Relaxed point defects in Al2SbAs (P-4m2)

Each is one defect in a periodic cell, named by the atoms that it adds and removes. Nearby atoms may have rearranged, and its site needn't be the most stable one. Unless it was free, the lattice is the bulk crystal's, which may come from another functional.

One interstitial Cl atom (Al24As12ClSb12, charge +1), loosely relaxed in r2SCAN+rVV10:
49
Lattice="-4.1769 -8.3538 -5.9204 4.1769 -8.3538 5.9204 -8.3538 4.1769 5.9204" pbc="T T T"
As -6.239 -6.276 -2.969
Cl -2.935 -7.044 -2.037
Al -2.198 -12.566 -1.663
Al -2.05 -3.923 -1.666
Al -6.243 -8.383 -1.604
Al -6.253 -4.217 -1.579
Al -2.164 -8.997 -1.201
Sb -0.118 -12.355 -0.112
Sb -0.041 -16.664 0.045
Sb -8.341 -8.351 -0.008
Sb -8.358 -4.211 0.004
Sb -4.122 -4.245 -0.045
Sb -4.329 -8.579 0.223
Al -0.094 -14.444 1.409
Al -8.108 -2.112 1.513
Al -0.026 -10.378 1.632
Al -8.324 -6.287 1.607
Al -4.143 -6.329 1.581
Al -0.069 -6.232 1.581
Al -4.12 -2.161 1.577
Al -0.052 -2.077 1.576
Al -4.269 -10.627 1.774
As -10.293 -1.383 2.355
As -10.476 -6.378 2.876
As -6.235 -6.279 2.947
As 2.037 -6.254 2.914
As -2.112 -10.469 3.016
As -2.106 -6.286 2.987
As -6.168 -2.112 2.992
As -2.074 -2.125 2.977
As -6.359 -10.489 3.068
Al -2.107 -8.37 4.347
Al -6.313 -8.348 4.325
Al -6.255 -4.215 4.316
Al -2.101 -4.197 4.344
Al -6.255 -0.004 4.333
Al -6.322 -12.566 4.385
Al 2.041 -8.238 4.353
Sb -4.185 -4.157 5.924
Sb -8.336 -4.149 5.923
Sb -8.369 0.019 5.886
Sb -0.033 -8.392 5.959
Sb -4.229 -8.298 5.951
Sb -0.03 -4.244 5.955
Al -4.172 -6.202 7.545
Al -4.2 -2.079 7.519
Al -0.01 -6.313 7.555
As -2.096 -6.27 8.915
As -6.274 -6.065 8.867

One interstitial Cl atom (Al24As12ClSb12, atomic moments summing to 0.5 μB), loosely relaxed in r2SCAN+rVV10:
49
Lattice="-4.1769 -8.3538 -5.9204 4.1769 -8.3538 5.9204 -8.3538 4.1769 5.9204" pbc="T T T"
Sb -4.214 -8.305 -5.842
As -2.142 -10.562 -3.03
As -6.253 -6.283 -2.942
Cl -2.947 -7.114 -2.085
Al -2.194 -12.562 -1.655
Al -2.075 -3.97 -1.691
Al -6.24 -8.382 -1.565
Al -6.256 -4.219 -1.552
Al -2.236 -8.978 -1.196
Sb -0.116 -12.416 -0.105
Sb -0.014 -8.363 0
Sb -8.356 -8.347 0.009
Sb -4.119 -4.253 -0.024
Sb -8.363 -4.189 0.035
Sb -4.352 -8.616 0.291
Al -0.032 -14.471 1.521
Al -0.041 -6.236 1.538
Al -8.168 -2.029 1.497
Al 0.002 -10.422 1.62
Al -8.34 -6.276 1.623
Al -4.146 -6.341 1.591
Al -4.134 -2.16 1.584
Al -0.064 -2.094 1.575
Al -4.277 -10.653 1.823
As -10.299 -1.089 2.161
As -2.066 -6.257 2.944
As 2.039 -6.245 2.915
As -2.084 -10.49 3.01
As 2.087 -10.234 2.971
As -6.244 -6.283 2.956
As -6.199 -2.112 2.974
As -2.083 -2.119 2.993
As -6.37 -10.52 3.1
Al -6.29 -8.359 4.346
Al -2.037 -8.345 4.271
Al -6.281 -4.208 4.314
Al -2.099 -4.2 4.35
Al -6.258 -0.012 4.324
Al -6.325 -12.594 4.415
Al 2.074 -8.224 4.358
Sb -4.116 -8.269 5.843
Sb -0.009 -8.395 5.949
Sb -4.199 -4.156 5.92
Sb -8.38 0.018 5.86
Sb -0.03 -4.248 5.969
Al -4.188 -6.231 7.523
Al -4.193 -2.083 7.53
Al -0.009 -6.325 7.563
As -2.105 -6.278 8.908
